Relaxed structures from a DFT study of Cu on Co's site at the basal ⟨a⟩ edge dislocation in Co (P63/mmc)

They can include metastable forms and reference structures, such as a clean host or a free molecule. Learned potentials proposed many of the starting structures, and made any amorphous part.

The defect in the dipole's cell (Co743Cu, net moment 1233.3 μB), relaxed in RPBE with the first 504 atoms held:
744
Lattice="39.1538 0 0 0.0682 24.4975 2.1788 0 0 8.7151" pbc="T T T"
Co 9.427 5.296 0.511
Co 12.111 5.293 0.528
Co 4.012 5.225 0.642
Co 6.728 5.303 0.561
Co 14.832 5.261 0.603
Co 19.924 0.987 0.742
Co 1.569 1.085 0.725
Co 17.309 1.12 0.718
Co 4.181 1.202 0.7
Co 14.694 1.227 0.691
Co 6.795 1.272 0.68
Co 9.428 1.291 0.673
Co 12.07 1.279 0.676
Co 25.227 4.828 0.71
Co 27.77 4.785 0.712
Co 30.311 4.782 0.713
Co 32.853 4.818 0.712
Co 22.678 4.904 0.705
Co 35.397 4.888 0.71
Co 20.113 5.01 0.694
Co 37.952 4.985 0.704
Co 1.378 5.101 0.686
Co 17.511 5.135 0.667
Co 27.724 0.73 0.791
Co 25.126 0.775 0.777
Co 22.529 0.862 0.76
Co 5.88 9.446 0.857
Co 10.704 9.447 0.927
Co 8.297 9.457 0.914
Co 13.114 9.45 0.887
Co 8.098 3.301 1.234
Co 10.758 3.294 1.22
Co 2.815 3.167 1.345
Co 16.056 3.208 1.316
Co 5.452 3.277 1.287
Co 13.414 3.287 1.257
Co 29.032 2.748 1.447
Co 23.881 2.838 1.432
Co 26.457 2.773 1.443
Co 31.605 2.765 1.446
Co 34.178 2.823 1.438
Co 21.295 2.939 1.408
Co 36.756 2.914 1.421
Co 0.197 3.033 1.391
Co 18.688 3.068 1.37
Co 26.546 6.84 1.409
Co 29.05 6.818 1.407
Co 31.555 6.834 1.409
Co 24.046 6.899 1.417
Co 34.058 6.886 1.416
Co 21.556 6.989 1.432
Co 36.555 6.968 1.428
Co 39.034 7.077 1.449
Co 24.162 10.996 1.392
Co 21.711 11.099 1.433
Co 21.816 15.221 1.413
Co 19.091 7.109 1.463
Co 2.326 7.209 1.496
Co 16.668 7.256 1.538
Co 19.27 11.233 1.478
Co 16.831 11.371 1.524
Co 19.377 15.364 1.459
Co 16.923 15.485 1.489
Co 7.018 15.61 1.521
Co 9.498 15.634 1.53
Co 11.977 15.621 1.527
Co 14.454 15.571 1.511
Co 4.726 7.351 1.606
Co 4.603 11.448 1.552
Co 7.053 11.51 1.598
Co 9.497 11.519 1.625
Co 11.937 11.513 1.614
Co 14.385 11.471 1.573
Co 7.105 7.394 1.748
Co 14.284 7.38 1.679
Co 9.499 7.357 1.81
Co 11.901 7.366 1.789
Co 8.084 5.301 2.708
Co 10.768 5.293 2.689
Co 13.466 5.29 2.739
Co 2.685 5.163 2.847
Co 16.184 5.202 2.819
Co 5.364 5.279 2.782
Co 24.104 8.946 2.848
Co 26.58 8.887 2.831
Co 24.179 13.047 2.793
Co 21.736 13.16 2.842
Co 21.909 17.282 2.842
Co 23.828 0.813 2.948
Co 21.228 0.921 2.93
Co 0.264 1.021 2.915
Co 2.875 1.147 2.892
Co 18.617 1.054 2.909
Co 5.487 1.244 2.867
Co 16.001 1.18 2.883
Co 8.109 1.286 2.854
Co 10.75 1.288 2.852
Co 13.384 1.26 2.861
Co 26.499 4.802 2.89
Co 29.041 4.779 2.891
Co 31.582 4.795 2.891
Co 34.124 4.849 2.89
Co 23.953 4.862 2.887
Co 36.673 4.933 2.886
Co 0.084 5.042 2.875
Co 21.398 4.954 2.88
Co 18.818 5.07 2.862
Co 21.639 9.041 2.872
Co 19.189 9.169 2.905
Co 2.234 9.27 2.934
Co 19.297 13.301 2.887
Co 16.854 13.429 2.932
Co 19.474 17.422 2.902
Co 17 17.535 2.927
Co 14.507 17.618 2.94
Co 6.996 17.656 2.944
Co 9.501 17.681 2.947
Co 12.005 17.668 2.946
Co 17.234 21.588 2.938
Co 4.356 21.657 2.92
Co 6.929 21.723 2.91
Co 12.077 21.736 2.91
Co 14.652 21.68 2.919
Co 9.502 21.751 2.907
Co 26.424 0.747 2.964
Co 16.754 9.315 2.956
Co 4.665 9.403 2.997
Co 14.325 9.43 3.032
Co 4.591 13.5 2.958
Co 14.402 13.522 2.971
Co 7.047 13.562 2.987
Co 9.499 13.581 2.998
Co 11.949 13.57 2.994
Co 22.46 21.324 3.022
Co 19.834 21.465 2.972
Co 9.501 9.449 3.107
Co 7.091 9.462 3.068
Co 11.908 9.45 3.091
Co 6.774 3.299 3.437
Co 9.428 3.297 3.399
Co 12.088 3.293 3.412
Co 1.503 3.099 3.549
Co 17.375 3.14 3.523
Co 4.133 3.23 3.496
Co 14.736 3.26 3.465
Co 25.169 2.801 3.617
Co 27.744 2.755 3.625
Co 30.319 2.752 3.626
Co 32.892 2.789 3.622
Co 22.59 2.884 3.6
Co 35.466 2.864 3.609
Co 19.995 3.001 3.57
Co 38.051 2.971 3.586
Co 27.798 6.824 3.586
Co 30.302 6.821 3.586
Co 22.799 6.94 3.602
Co 25.295 6.865 3.591
Co 32.807 6.855 3.591
Co 35.308 6.923 3.6
Co 20.319 7.046 3.622
Co 37.798 7.02 3.615
Co 1.109 7.141 3.646
Co 22.936 11.042 3.591
Co 25.389 10.961 3.555
Co 20.49 11.164 3.634
Co 23.031 15.149 3.56
Co 20.598 15.294 3.617
Co 15.861 19.616 3.647
Co 5.689 19.667 3.643
Co 8.231 19.712 3.642
Co 10.772 19.718 3.642
Co 13.314 19.685 3.644
Co 21.213 23.411 3.63
Co 18.601 23.545 3.607
Co 3.012 23.633 3.595
Co 5.606 23.722 3.579
Co 13.402 23.739 3.573
Co 15.998 23.662 3.589
Co 8.2 23.768 3.565
Co 10.802 23.773 3.561
Co 17.873 7.18 3.671
Co 3.531 7.281 3.721
Co 18.051 11.304 3.68
Co 3.38 11.396 3.708
Co 15.61 11.429 3.727
Co 18.152 15.428 3.654
Co 15.69 15.533 3.68
Co 5.779 15.585 3.692
Co 8.258 15.627 3.706
Co 10.738 15.632 3.709
Co 13.216 15.601 3.699
Co 23.664 19.266 3.73
Co 21.01 19.397 3.677
Co 18.421 19.517 3.656
Co 23.829 23.294 3.657
Co 15.473 7.331 3.782
Co 5.828 11.487 3.755
Co 8.277 11.519 3.794
Co 10.717 11.517 3.803
Co 13.16 11.499 3.775
Co 5.916 7.396 3.861
Co 13.095 7.382 3.925
Co 8.299 7.373 3.97
Co 10.701 7.354 3.988
Co 6.728 5.302 4.919
Co 9.427 5.296 4.868
Co 12.111 5.294 4.886
Co 14.694 1.227 5.049
Co 6.795 1.272 5.037
Co 9.428 1.291 5.031
Co 12.07 1.279 5.034
Co 1.378 5.101 5.043
Co 17.511 5.135 5.024
Co 4.011 5.226 4.999
Co 14.831 5.261 4.96
Co 25.342 8.911 5.017
Co 27.82 8.871 5.004
Co 22.87 8.989 5.038
Co 22.956 13.097 4.997
Co 20.517 13.23 5.044
Co 23.109 17.205 4.966
Co 27.724 0.73 5.149
Co 25.126 0.775 5.135
Co 22.529 0.862 5.118
Co 19.924 0.987 5.099
Co 1.569 1.085 5.083
Co 17.309 1.12 5.075
Co 4.181 1.202 5.058
Co 25.227 4.828 5.067
Co 27.77 4.785 5.07
Co 30.311 4.782 5.07
Co 32.853 4.818 5.07
Co 22.678 4.904 5.063
Co 35.397 4.888 5.068
Co 20.113 5.01 5.052
Co 37.952 4.985 5.061
Co 20.412 9.102 5.065
Co 1.014 9.201 5.09
Co 17.97 9.241 5.106
Co 3.45 9.34 5.14
Co 18.077 13.368 5.088
Co 15.628 13.481 5.131
Co 20.697 17.355 5.057
Co 18.241 17.482 5.096
Co 5.744 17.63 5.119
Co 13.257 17.647 5.123
Co 15.755 17.58 5.113
Co 8.248 17.673 5.125
Co 10.753 17.679 5.126
Co 18.531 21.53 5.132
Co 15.941 21.639 5.106
Co 5.642 21.695 5.093
Co 8.215 21.742 5.087
Co 10.789 21.749 5.087
Co 13.364 21.713 5.092
Co 5.88 9.446 5.214
Co 15.539 9.382 5.171
Co 13.114 9.45 5.245
Co 5.819 13.536 5.153
Co 8.274 13.576 5.174
Co 10.724 13.579 5.176
Co 13.175 13.552 5.164
Co 23.78 21.263 5.231
Co 21.144 21.395 5.174
Co 10.704 9.447 5.285
Co 8.297 9.457 5.272
Co 5.452 3.278 5.645
Co 8.099 3.301 5.591
Co 10.759 3.294 5.577
Co 13.414 3.287 5.615
Co 0.197 3.033 5.748
Co 18.688 3.068 5.727
Co 2.815 3.167 5.703
Co 16.056 3.208 5.674
Co 24.162 10.996 5.749
Co 6.902 23.75 5.75
Co 9.5 23.775 5.739
Co 12.103 23.761 5.744
Co 29.031 2.748 5.805
Co 23.881 2.838 5.789
Co 26.457 2.773 5.801
Co 31.605 2.765 5.803
Co 34.178 2.823 5.795
Co 21.295 2.939 5.766
Co 36.756 2.914 5.778
Co 26.546 6.84 5.767
Co 29.05 6.818 5.765
Co 31.555 6.834 5.767
Co 24.046 6.899 5.774
Co 34.058 6.886 5.774
Co 21.556 6.989 5.789
Co 36.555 6.968 5.786
Co 19.091 7.109 5.82
Co 39.034 7.077 5.806
Co 21.711 11.099 5.791
Co 19.27 11.233 5.835
Co 21.816 15.221 5.771
Co 19.377 15.364 5.816
Co 16.923 15.485 5.847
Co 19.71 19.459 5.843
Co 17.138 19.57 5.829
Co 6.96 19.694 5.821
Co 9.501 19.72 5.82
Co 12.043 19.706 5.822
Co 14.587 19.655 5.824
Co 22.522 23.348 5.822
Co 25.137 23.254 5.847
Co 19.906 23.478 5.797
Co 17.298 23.608 5.777
Co 4.309 23.683 5.766
Co 14.7 23.706 5.76
Co 2.326 7.209 5.854
Co 16.668 7.256 5.895
Co 4.603 11.448 5.91
Co 16.831 11.371 5.882
Co 14.385 11.471 5.93
Co 7.018 15.61 5.879
Co 9.498 15.634 5.888
Co 11.977 15.621 5.884
Co 14.454 15.571 5.869
Co 22.325 19.331 5.877
Co 4.726 7.352 5.964
Co 14.284 7.38 6.036
Co 7.053 11.51 5.956
Co 9.497 11.519 5.982
Co 11.937 11.513 5.972
Co 7.105 7.393 6.106
Co 11.901 7.366 6.147
Co 9.498 7.357 6.167
Co 10.768 5.293 7.047
Co 5.364 5.28 7.14
Co 8.084 5.301 7.065
Co 13.467 5.29 7.097
Co 2.875 1.147 7.249
Co 5.487 1.244 7.225
Co 16.001 1.18 7.24
Co 8.109 1.286 7.211
Co 10.75 1.288 7.21
Co 13.385 1.26 7.218
Co 26.499 4.802 7.247
Co 29.041 4.779 7.249
Co 31.582 4.795 7.249
Co 34.124 4.849 7.248
Co 23.953 4.862 7.244
Co 36.673 4.933 7.244
Co 0.084 5.042 7.233
Co 21.398 4.954 7.237
Co 18.818 5.07 7.22
Co 2.685 5.163 7.205
Co 16.184 5.202 7.176
Co 24.104 8.946 7.205
Co 26.58 8.887 7.188
Co 21.639 9.041 7.229
Co 24.179 13.047 7.151
Co 21.736 13.16 7.199
Co 19.297 13.3 7.245
Co 21.909 17.282 7.2
Co 26.424 0.747 7.322
Co 23.828 0.813 7.305
Co 21.228 0.921 7.288
Co 0.264 1.021 7.273
Co 18.617 1.054 7.266
Co 19.189 9.169 7.262
Co 2.234 9.27 7.291
Co 16.754 9.314 7.314
Co 16.854 13.429 7.289
Co 4.591 13.5 7.315
Co 14.402 13.522 7.328
Co 7.047 13.562 7.345
Co 19.474 17.422 7.259
Co 17.001 17.535 7.285
Co 14.507 17.618 7.297
Co 6.996 17.656 7.302
Co 9.501 17.681 7.305
Co 12.005 17.668 7.304
Co 19.834 21.465 7.33
Co 17.234 21.588 7.296
Co 4.356 21.658 7.278
Co 6.929 21.723 7.268
Co 12.077 21.736 7.267
Co 14.652 21.68 7.276
Co 9.502 21.751 7.265
Co 4.665 9.403 7.354
Co 14.325 9.43 7.389
Co 7.091 9.461 7.426
Co 11.908 9.45 7.449
Co 9.499 13.581 7.356
Co 11.949 13.57 7.351
Co 22.461 21.324 7.38
Co 9.501 9.449 7.464
Co 6.773 3.299 7.794
Co 9.428 3.296 7.756
Co 12.088 3.293 7.769
Co 14.736 3.26 7.823
Co 19.995 3.001 7.927
Co 38.051 2.971 7.944
Co 1.503 3.099 7.906
Co 17.375 3.14 7.881
Co 4.133 3.23 7.853
Co 27.798 6.824 7.944
Co 30.302 6.821 7.944
Co 25.295 6.865 7.948
Co 32.807 6.855 7.948
Co 22.936 11.042 7.948
Co 25.389 10.961 7.912
Co 23.031 15.149 7.917
Co 5.605 23.722 7.937
Co 13.402 23.739 7.93
Co 15.998 23.662 7.947
Co 8.2 23.768 7.922
Co 10.802 23.773 7.919
Co 25.169 2.801 7.975
Co 27.744 2.755 7.982
Co 30.319 2.752 7.983
Co 32.892 2.789 7.979
Co 22.59 2.884 7.958
Co 35.466 2.864 7.967
Co 22.799 6.94 7.959
Co 35.308 6.923 7.958
Co 20.319 7.046 7.98
Co 37.798 7.02 7.973
Co 1.109 7.141 8.003
Co 17.873 7.18 8.028
Co 20.49 11.164 7.992
Co 18.051 11.304 8.037
Co 20.598 15.294 7.975
Co 18.152 15.428 8.011
Co 15.69 15.532 8.037
Co 5.779 15.585 8.049
Co 21.01 19.397 8.035
Co 18.421 19.517 8.013
Co 15.861 19.616 8.005
Co 5.689 19.667 8
Co 8.231 19.712 7.999
Co 10.772 19.718 8
Co 13.314 19.685 8.001
Co 23.829 23.294 8.014
Co 21.214 23.411 7.987
Co 18.601 23.545 7.965
Co 3.012 23.633 7.953
Co 3.531 7.281 8.078
Co 15.473 7.33 8.139
Co 3.38 11.396 8.066
Co 15.61 11.429 8.085
Co 5.828 11.487 8.112
Co 13.16 11.5 8.132
Co 8.258 15.627 8.063
Co 10.738 15.632 8.067
Co 13.216 15.601 8.056
Co 23.664 19.265 8.088
Co 5.916 7.397 8.218
Co 8.276 11.519 8.152
Co 10.717 11.517 8.16
Co 8.298 7.372 8.327
Co 10.701 7.354 8.346
Co 13.095 7.382 8.282
Co 23.109 17.205 9.323
Co 25.342 8.911 9.374
Co 27.82 8.871 9.362
Co 22.87 8.989 9.395
Co 20.412 9.102 9.423
Co 1.014 9.201 9.448
Co 22.956 13.097 9.354
Co 20.517 13.23 9.401
Co 18.077 13.368 9.446
Co 20.697 17.355 9.415
Co 5.642 21.695 9.45
Co 8.215 21.742 9.444
Co 10.789 21.749 9.444
Co 13.364 21.713 9.449
Co 17.97 9.241 9.464
Co 3.45 9.34 9.498
Co 15.539 9.382 9.529
Co 5.819 13.536 9.511
Co 15.628 13.481 9.489
Co 8.274 13.576 9.531
Co 10.724 13.579 9.534
Co 13.175 13.551 9.521
Co 18.241 17.482 9.453
Co 5.744 17.63 9.477
Co 13.257 17.647 9.48
Co 15.755 17.58 9.471
Co 8.248 17.673 9.482
Co 10.753 17.679 9.484
Co 21.144 21.395 9.532
Co 18.531 21.53 9.49
Co 15.941 21.639 9.463
Co 23.78 21.263 9.588
Co 17.298 23.608 10.134
Co 4.309 23.683 10.124
Co 6.902 23.75 10.108
Co 14.7 23.706 10.117
Co 9.5 23.776 10.097
Co 12.103 23.761 10.102
Co 22.325 19.33 10.234
Co 19.71 19.459 10.2
Co 17.138 19.57 10.187
Co 6.96 19.694 10.178
Co 9.501 19.72 10.178
Co 12.043 19.706 10.179
Co 14.587 19.655 10.181
Co 22.522 23.348 10.18
Co 25.137 23.254 10.204
Co 19.906 23.478 10.154
Co 38.115 0.956 0.746
Co 30.325 0.728 0.792
Co 32.923 0.763 0.78
Co 35.516 0.841 0.763
Co 24.246 15.089 1.342
Co 26.615 10.937 1.364
Co 29.066 10.918 1.356
Co 31.517 10.927 1.363
Co 33.972 10.976 1.385
Co 36.427 11.069 1.426
Co 36.337 15.192 1.408
Co 38.873 11.198 1.466
Co 2.16 11.332 1.507
Co 38.774 15.33 1.452
Co 2.074 15.454 1.482
Co 4.541 15.549 1.504
Co 29.08 17.147 2.538
Co 26.675 17.124 2.584
Co 31.455 17.106 2.588
Co 26.628 12.99 2.748
Co 29.07 12.98 2.729
Co 31.512 12.988 2.746
Co 24.3 17.137 2.714
Cu 33.863 17.132 2.704
Co 29.059 8.865 2.824
Co 31.538 8.88 2.829
Co 34.017 8.931 2.846
Co 33.965 13.009 2.788
Co 36.409 13.134 2.836
Co 36.272 17.245 2.833
Co 36.815 0.895 2.934
Co 36.489 9.017 2.866
Co 38.946 9.134 2.894
Co 38.849 13.266 2.879
Co 2.139 13.396 2.918
Co 38.685 17.389 2.9
Co 2.004 17.506 2.923
Co 4.494 17.596 2.936
Co 1.774 21.558 2.941
Co 29.025 0.724 2.973
Co 31.626 0.74 2.967
Co 34.219 0.796 2.951
Co 35.703 21.301 3.024
Co 38.327 21.433 2.976
Co 25.1 21.222 3.081
Co 27.751 21.205 3.128
Co 30.414 21.199 3.128
Co 33.055 21.222 3.088
Co 30.278 15.046 3.432
Co 27.872 15.05 3.431
Co 27.841 10.923 3.537
Co 30.291 10.921 3.536
Co 32.697 15.027 3.477
Co 25.459 15.054 3.483
Co 32.743 10.946 3.552
Co 35.202 11.017 3.585
Co 37.651 11.134 3.625
Co 35.123 15.109 3.559
Co 37.557 15.259 3.613
Co 0.847 15.395 3.647
Co 3.143 19.59 3.646
Co 36.955 23.384 3.636
Co 0.41 23.511 3.613
Co 0.94 11.265 3.665
Co 3.307 15.506 3.672
Co 34.485 19.28 3.738
Co 37.145 19.366 3.678
Co 0.582 19.487 3.654
Co 26.448 23.228 3.675
Co 29.086 23.208 3.681
Co 31.72 23.225 3.678
Co 34.343 23.277 3.66
Co 26.387 19.205 3.81
Co 29.078 19.207 3.843
Co 31.768 19.19 3.812
Co 27.874 17.139 4.729
Co 30.274 17.14 4.732
Co 25.488 17.112 4.82
Co 32.655 17.085 4.827
Co 25.404 13.011 4.948
Co 27.85 12.983 4.912
Co 30.289 12.978 4.913
Co 32.736 13.002 4.945
Co 35.049 17.198 4.947
Co 30.299 8.869 5.004
Co 32.778 8.901 5.016
Co 35.254 8.969 5.035
Co 35.188 13.079 4.99
Co 37.63 13.198 5.038
Co 30.326 0.727 5.149
Co 32.923 0.762 5.137
Co 35.516 0.841 5.121
Co 38.115 0.956 5.104
Co 37.719 9.074 5.058
Co 0.917 13.333 5.077
Co 3.364 13.452 5.117
Co 37.464 17.324 5.055
Co 0.761 17.451 5.091
Co 3.247 17.554 5.109
Co 0.476 21.498 5.135
Co 3.066 21.612 5.108
Co 34.384 21.244 5.237
Co 37.018 21.366 5.177
Co 26.424 21.207 5.288
Co 29.081 21.205 5.313
Co 31.741 21.197 5.287
Co 26.667 15.047 5.631
Co 31.482 15.04 5.631
Co 29.074 15.052 5.603
Co 26.615 10.937 5.722
Co 29.065 10.918 5.713
Co 31.517 10.931 5.72
Co 33.972 10.978 5.745
Co 24.245 15.089 5.7
Co 33.909 15.064 5.698
Co 36.426 11.073 5.783
Co 38.873 11.198 5.823
Co 36.337 15.196 5.766
Co 38.776 15.331 5.81
Co 2.074 15.454 5.839
Co 38.448 19.429 5.843
Co 1.866 19.541 5.828
Co 4.417 19.632 5.823
Co 33.034 23.242 5.848
Co 35.649 23.324 5.827
Co 38.261 23.446 5.803
Co 1.712 23.574 5.783
Co 2.16 11.333 5.865
Co 4.541 15.549 5.861
Co 33.129 19.198 5.948
Co 35.832 19.307 5.884
Co 27.765 23.214 5.858
Co 30.407 23.21 5.859
Co 25.025 19.218 5.951
Co 27.736 19.205 6.014
Co 30.416 19.206 6.013
Co 26.68 17.123 6.941
Co 29.078 17.144 6.9
Co 31.479 17.127 6.932
Co 26.629 12.99 7.105
Co 29.07 12.98 7.086
Co 31.513 12.984 7.104
Co 33.961 13.027 7.146
Co 24.3 17.137 7.072
Co 33.86 17.109 7.06
Co 29.059 8.865 7.181
Co 31.538 8.88 7.187
Co 34.017 8.932 7.204
Co 36.489 9.018 7.224
Co 36.409 13.133 7.192
Co 38.849 13.266 7.236
Co 36.249 17.254 7.193
Co 29.025 0.725 7.33
Co 31.625 0.739 7.323
Co 34.22 0.797 7.308
Co 36.815 0.896 7.292
Co 38.946 9.134 7.251
Co 2.139 13.396 7.276
Co 38.683 17.39 7.254
Co 2.001 17.506 7.28
Co 4.494 17.596 7.293
Co 38.327 21.433 7.333
Co 1.774 21.558 7.299
Co 25.101 21.222 7.439
Co 33.063 21.208 7.439
Co 35.702 21.299 7.384
Co 27.752 21.204 7.486
Co 30.41 21.204 7.485
Co 30.278 15.046 7.787
Co 25.459 15.054 7.841
Co 27.872 15.05 7.79
Co 32.69 15.051 7.836
Co 27.841 10.924 7.895
Co 30.29 10.919 7.893
Co 32.743 10.949 7.909
Co 35.2 11.021 7.942
Co 35.121 15.119 7.908
Co 37.651 11.133 7.982
Co 0.94 11.265 8.022
Co 37.554 15.262 7.97
Co 0.846 15.395 8.005
Co 3.306 15.506 8.03
Co 37.146 19.367 8.036
Co 0.583 19.486 8.013
Co 3.143 19.59 8.003
Co 26.448 23.228 8.033
Co 29.086 23.21 8.039
Co 31.725 23.22 8.034
Co 34.341 23.275 8.017
Co 36.955 23.382 7.993
Co 0.411 23.511 7.971
Co 34.484 19.239 8.09
Co 26.388 19.204 8.167
Co 29.077 19.204 8.203
Co 31.761 19.206 8.162
Co 27.877 17.139 9.089
Co 30.279 17.131 9.084
Co 25.488 17.112 9.176
Co 32.676 17.131 9.172
Co 25.404 13.011 9.305
Co 27.85 12.983 9.27
Co 30.291 12.977 9.27
Co 32.739 13.005 9.302
Co 35.188 13.075 9.349
Co 35.06 17.168 9.295
Co 30.298 8.868 9.361
Co 32.778 8.9 9.373
Co 35.255 8.969 9.392
Co 37.719 9.072 9.415
Co 37.629 13.195 9.394
Co 0.916 13.333 9.435
Co 37.466 17.324 9.407
Co 0.762 17.451 9.45
Co 3.364 13.452 9.475
Co 3.246 17.554 9.466
Co 37.016 21.364 9.536
Co 0.476 21.497 9.493
Co 3.066 21.611 9.465
Co 26.424 21.206 9.645
Co 31.736 21.204 9.644
Co 34.382 21.243 9.59
Co 29.083 21.204 9.672
Co 26.667 15.047 9.989
Co 31.483 15.039 9.982
Co 29.076 15.051 9.961
Co 33.901 15.052 10.046
Co 1.712 23.574 10.14
Co 35.828 19.295 10.236
Co 38.446 19.428 10.201
Co 1.866 19.541 10.186
Co 4.417 19.632 10.18
Co 27.765 23.214 10.216
Co 30.406 23.213 10.217
Co 33.036 23.242 10.206
Co 35.648 23.325 10.184
Co 38.26 23.445 10.16
Co 25.025 19.218 10.308
Co 33.112 19.239 10.312
Co 27.737 19.206 10.372
Co 30.42 19.198 10.37
